Relaxed surfaces of Y4ZnTe3 (Cmcm)

Miller indices refer to the conventional cell with roughly a = 4.3 Å, b = 48.7 Å, c = 4.2 Å. A slab's termination, or an adsorbate's site, needn't be the most stable one. Unless it was free, the lattice is the bulk crystal's, which may come from another functional.

A (111) slab (24 Te, 32 Y and 8 Zn atoms, net moment 3.1 μB), relaxed in r2SCAN+rVV10 with the first 32 atoms held:
64
Lattice="5.9963 0 0 -1.4863 24.5735 0 0 0 25.6674" pbc="T T F"
Zn 2.191 0.458 10.642
Y 5.189 1.07 10.68
Y 2.191 3.466 10.826
Te 5.189 4.202 10.871
Te 2.191 6.814 11.031
Y 5.189 7.404 11.067
Y 2.191 9.883 11.218
Te 5.189 10.491 11.256
Te 2.191 13.168 11.419
Y -0.807 13.776 11.456
Y 2.191 16.255 11.608
Te -0.807 16.845 11.644
Te 2.191 19.457 11.804
Y -0.807 20.193 11.849
Y 2.191 22.59 11.995
Zn -0.807 23.201 12.032
Zn 5.164 0.275 13.635
Y 2.166 0.887 13.672
Y 5.164 3.283 13.819
Te 2.166 4.019 13.864
Te 5.164 6.631 14.023
Y 2.166 7.221 14.059
Y 5.164 9.7 14.211
Te 2.166 10.308 14.248
Te 5.164 12.986 14.412
Y 2.166 13.593 14.449
Y -0.832 16.072 14.6
Te 2.166 16.662 14.636
Te -0.832 19.274 14.796
Y 2.166 20.011 14.841
Y -0.832 22.407 14.988
Zn 2.166 23.019 15.025
Te 2.296 4.289 7.59
Te 5.235 7.17 7.771
Zn 5.614 0.749 7.88
Y 2.605 1.197 7.941
Y 5.308 3.813 7.983
Te 2.206 10.561 7.98
Y 2.237 7.476 8.217
Te -0.796 13.454 8.153
Y 5.205 10.196 8.383
Te 2.201 16.859 8.375
Te -0.784 19.694 8.536
Y 2.203 13.78 8.6
Y -0.798 16.476 8.773
Y 2.22 20.2 8.962
Y -0.654 22.749 9.129
Zn 2.36 23.275 9.07
Y 5.011 0.728 16.538
Zn 1.997 0.201 16.598
Y 2.137 3.276 16.705
Y 5.155 7 16.895
Te 5.141 3.782 17.132
Y 2.154 9.697 17.068
Te 2.156 6.617 17.292
Y 5.148 13.28 17.284
Te 5.153 10.022 17.514
Y 2.12 16 17.451
Te 2.151 12.915 17.688
Y -0.951 19.663 17.685
Y 1.752 22.279 17.727
Zn -1.257 22.727 17.787
Te -0.878 16.306 17.896
Te 2.061 19.187 18.077

A (151) slab (24 Te, 32 Y and 8 Zn atoms, net moment 3.4 μB), relaxed in r2SCAN+rVV10 with the first 28 atoms held:
64
Lattice="5.9963 0 0 -1.4353 25.6473 0 0 0 28.8518" pbc="T T F"
Y 5.113 5.263 12.422
Te 2.14 15.313 12.358
Zn 0.654 21.004 12.53
Te 2.115 5.846 12.6
Y -0.858 16.019 12.574
Y 3.652 21.59 12.709
Y 2.14 18.314 13.275
Te 5.113 8.412 13.384
Y 0.654 23.886 13.411
Zn -0.858 18.901 13.455
Y 2.115 8.994 13.562
Te 3.652 24.592 13.626
Y 5.113 11.369 14.288
Te 2.089 1.447 14.391
Te 2.115 11.934 14.461
Y 5.087 2.013 14.564
Te 5.113 14.437 15.226
Y 2.089 4.387 15.289
Y 2.115 15.143 15.441
Zn 3.627 20.128 15.397
Te 5.087 4.97 15.467
Y 0.628 20.714 15.576
Y -0.883 17.438 16.143
Te 2.089 7.535 16.251
Zn 2.115 18.025 16.322
Y 3.627 23.01 16.278
Y 5.087 8.118 16.429
Te 0.628 23.716 16.493
Te 5.136 10.519 7.523
Y 2.141 10.922 8.142
Te 2.139 13.866 8.44
Y 5.135 13.3 8.837
Te -0.841 16.419 9.248
Y 2.164 16.774 9.793
Zn 4.069 21.964 9.912
Y 1.063 22.386 10.074
Te 2.122 9.228 10.526
Y -0.709 19.188 10.536
Te 0.761 25.461 10.467
Zn 2.305 19.713 10.613
Y 5.122 10.071 10.678
Y 3.774 24.908 10.723
Te 5.137 2.508 11.216
Y 2.14 12.295 11.362
Te 5.137 12.913 11.729
Y 2.136 2.791 11.812
Y 2.068 10.59 17.04
Te 5.063 0.468 17.123
Y 2.064 1.086 17.49
Te 5.063 10.874 17.636
Y 4.991 14.121 18.128
Y 5.079 3.311 18.173
Zn 0.463 19.315 18.239
Te 2.082 4.154 18.326
Y 3.478 19.84 18.315
Te 2.007 13.567 18.385
Y 1.705 16.642 18.777
Zn 4.696 17.064 18.939
Y 0.604 22.254 19.058
Te 3.609 22.61 19.604
Y 5.065 0.082 20.015
Te 0.629 25.163 20.412
Y 2.063 2.459 20.71
Te 5.064 2.862 21.329

A (131) slab (24 Te, 32 Y and 8 Zn atoms, net moment 4.8 μB), relaxed in r2SCAN+rVV10 with the first 28 atoms held:
64
Lattice="5.9963 0 0 1.5373 24.9366 0 0 0 26.6117" pbc="T T F"
Y 5.164 14.667 11.157
Te 2.166 15.248 11.263
Zn 3.678 23.495 11.251
Y 6.676 24.098 11.362
Te 5.164 17.822 11.735
Y 2.14 1.523 11.795
Te 5.138 2.248 11.928
Y 2.166 18.548 11.868
Y 5.164 20.909 12.301
Te 2.14 4.823 12.4
Zn 2.166 21.512 12.412
Y 5.138 5.404 12.506
Y 2.14 7.846 12.954
Te 5.138 8.446 13.064
Te 2.14 11.084 13.548
Y 5.138 11.683 13.658
Y 2.14 14.126 14.105
Te 5.138 14.707 14.212
Zn 6.65 22.955 14.2
Y 3.652 23.558 14.311
Y 5.113 0.982 14.744
Te 2.14 17.282 14.684
Y 5.138 18.007 14.817
Te 2.115 1.708 14.877
Y 2.14 20.368 15.25
Te 5.113 4.282 15.349
Zn 5.138 20.971 15.36
Y 2.115 4.863 15.455
Te 2.163 12.567 7.485
Y 5.162 13.026 8.035
Te 5.166 15.981 7.988
Y 2.166 15.493 8.381
Te 2.182 18.603 8.499
Zn 7.094 24.144 8.54
Y 4.091 24.555 8.647
Te 2.243 2.697 8.662
Y 5.255 2.221 9.01
Y 5.186 18.985 9.018
Te 5.187 5.467 9.16
Y 2.314 21.471 9.488
Zn 5.331 21.986 9.503
Y 2.188 5.731 9.659
Te 2.156 8.806 9.851
Y 5.154 8.329 10.186
Te 5.149 11.521 10.569
Y 2.15 12.198 10.638
Y 5.129 7.332 15.974
Te 2.13 8.009 16.043
Y 2.124 11.201 16.426
Te 5.123 10.724 16.761
Y 5.09 13.799 16.953
Zn 3.485 22.481 17.109
Y 6.502 22.996 17.124
Te 2.092 14.063 17.452
Y 2.092 0.545 17.594
Y 2.023 17.309 17.601
Te 5.036 16.833 17.95
Y 4.725 19.911 17.965
Te 5.097 0.926 18.113
Zn 1.722 20.322 18.072
Y 5.112 4.037 18.231
Te 2.112 3.549 18.623
Y 2.117 6.504 18.577
Te 5.116 6.963 19.127

A (111) slab (24 Te, 32 Y and 8 Zn atoms, net moment 2.2 μB), relaxed in r2SCAN+rVV10 with the first 16 atoms held:
64
Lattice="5.9963 0 0 -1.4863 24.5735 0 0 0 27.1062" pbc="T T F"
Zn 5.164 0.275 12.858
Y 2.166 0.887 12.895
Y 5.164 3.283 13.042
Te 2.166 4.019 13.087
Te 5.164 6.631 13.247
Y 2.166 7.221 13.283
Y 5.164 9.7 13.434
Te 2.166 10.308 13.471
Te 5.164 12.986 13.635
Y 2.166 13.593 13.672
Y -0.832 16.072 13.824
Te 2.166 16.662 13.86
Te -0.832 19.274 14.019
Y 2.166 20.011 14.064
Y -0.832 22.407 14.211
Zn 2.166 23.019 14.248
Te -0.76 13.829 7.432
Te 2.277 17.243 7.521
Te -0.668 19.969 7.721
Y 2.239 14.311 7.915
Y -0.727 16.845 8.032
Y 2.344 20.308 8.268
Y -0.329 22.903 8.533
Zn 2.659 23.329 8.561
Te 5.213 4.155 9.791
Zn 2.405 0.6 9.957
Te 2.186 6.905 9.963
Y 5.368 1.09 10.062
Y 2.224 3.644 10.177
Te 5.177 10.325 10.24
Y 5.183 7.263 10.425
Y 2.18 9.872 10.625
Te 2.189 13.08 10.605
Y -0.807 13.785 10.608
Y 2.234 16.268 10.742
Te -0.764 16.89 10.943
Y -0.732 20.199 10.998
Te 2.262 19.432 11.084
Y 2.201 22.561 11.293
Zn -0.788 23.219 11.334
Zn 2.122 0.075 15.772
Y 5.128 0.732 15.813
Te 5.068 3.861 16.022
Y 2.065 3.094 16.108
Te 2.097 6.403 16.163
Y 5.095 7.025 16.364
Y 2.14 9.509 16.498
Te 5.141 10.213 16.501
Y 5.15 13.421 16.481
Y 2.147 16.03 16.681
Te 2.153 12.969 16.867
Y -0.891 19.65 16.93
Y 1.961 22.203 17.045
Te -0.853 16.388 17.143
Zn -1.072 22.693 17.149
Te 2.116 19.138 17.315
Zn 3.185 24.538 18.545
Y 1.662 0.39 18.573
Y 4.986 2.985 18.839
Y 2.06 6.449 19.074
Y 5.091 8.982 19.191
Te 2.002 3.324 19.385
Te 5.053 6.051 19.585
Te 2.093 9.465 19.675

A (171) slab (24 Te, 32 Y and 8 Zn atoms, net moment 5.7 μB), relaxed in r2SCAN+rVV10 with the first 36 atoms held:
64
Lattice="5.9963 0 0 1.5884 26.678 0 0 0 30.7832" pbc="T T F"
Y 6.65 21.7 12.096
Te 3.652 22.378 12.386
Te 5.113 12.11 12.885
Te 2.089 5.139 13.163
Y 2.115 12.789 13.175
Y 5.087 5.699 13.402
Te 6.65 24.784 13.415
Y 3.652 25.328 13.648
Zn 3.627 17.75 13.667
Y 6.625 18.314 13.908
Y 5.113 14.996 14.119
Y 2.089 7.982 14.379
Zn 2.115 15.559 14.36
Y 5.062 0.933 14.624
Te 5.087 8.525 14.612
Te 2.064 1.493 14.864
Y 3.627 20.521 14.852
Te 6.625 21.199 15.142
Te 2.089 10.931 15.641
Te 5.062 3.959 15.919
Y 5.087 11.609 15.931
Y 2.064 4.519 16.159
Te 3.627 23.605 16.172
Zn 6.599 16.571 16.423
Y 6.625 24.149 16.404
Y 3.601 17.135 16.664
Y 2.089 13.817 16.875
Y 5.062 6.802 17.135
Zn 5.087 14.38 17.116
Te 2.064 7.346 17.368
Y 3.627 26.432 17.381
Te 5.036 0.314 17.62
Y 6.599 19.342 17.608
Te 3.601 20.02 17.899
Te 5.062 9.752 18.397
Y 2.064 10.43 18.687
Te 2.104 7.825 7.576
Y 5.103 8.147 8.242
Te 5.107 11.064 8.816
Y 2.106 10.456 9.162
Te 2.125 13.523 9.908
Te 5.092 6.184 10.429
Y 5.131 13.822 10.48
Y 2.093 7.057 10.663
Zn 6.915 18.907 11.1
Y 3.924 19.377 11.35
Y 2.254 16.137 11.498
Y 5.106 9.186 11.56
Zn 5.26 16.67 11.607
Te 2.108 9.787 11.992
Te 6.606 22.343 18.791
Zn 3.453 15.46 19.176
Y 3.608 22.945 19.223
Y 6.46 15.993 19.285
Y 4.79 12.754 19.433
Zn 1.799 13.223 19.683
Y 6.62 25.073 20.12
Y 3.583 18.308 20.303
Te 3.622 25.947 20.354
Te 6.588 18.607 20.876
Y 6.608 21.675 21.621
Te 3.607 21.066 21.967
Y 3.611 23.983 22.541
Te 6.61 24.306 23.207
